Relaxed surfaces of Cu3Ge2La4O6 (P-3m1)

Miller indices refer to the conventional cell with roughly a = 4.0 Å, c = 17.6 Å. A slab's termination, or an adsorbate's site, needn't be the most stable one. Unless it was free, the lattice is the bulk crystal's, which may come from another functional.

A (0001) slab (Cu3Ge2La4O6), relaxed in r2SCAN with the first 5 atoms held:
15
Lattice="4.0054 0 0 -2.0027 3.4688 0 0 0 30.8385" pbc="T T F"
O 0 2.313 13.034
La 2.003 1.156 13.563
O 0 0 15.038
La 0 2.313 16.501
O 2.003 1.156 17.133
Ge 0 2.313 7.536
Cu 2.003 1.156 7.909
Cu 0 0 9.141
Ge 2.003 1.156 10.257
Cu 0 2.313 10.988
O 0 2.313 18.919
La 2.003 1.156 19.55
O 0 0 20.997
La 0 2.313 22.472
O 2.003 1.156 23.034
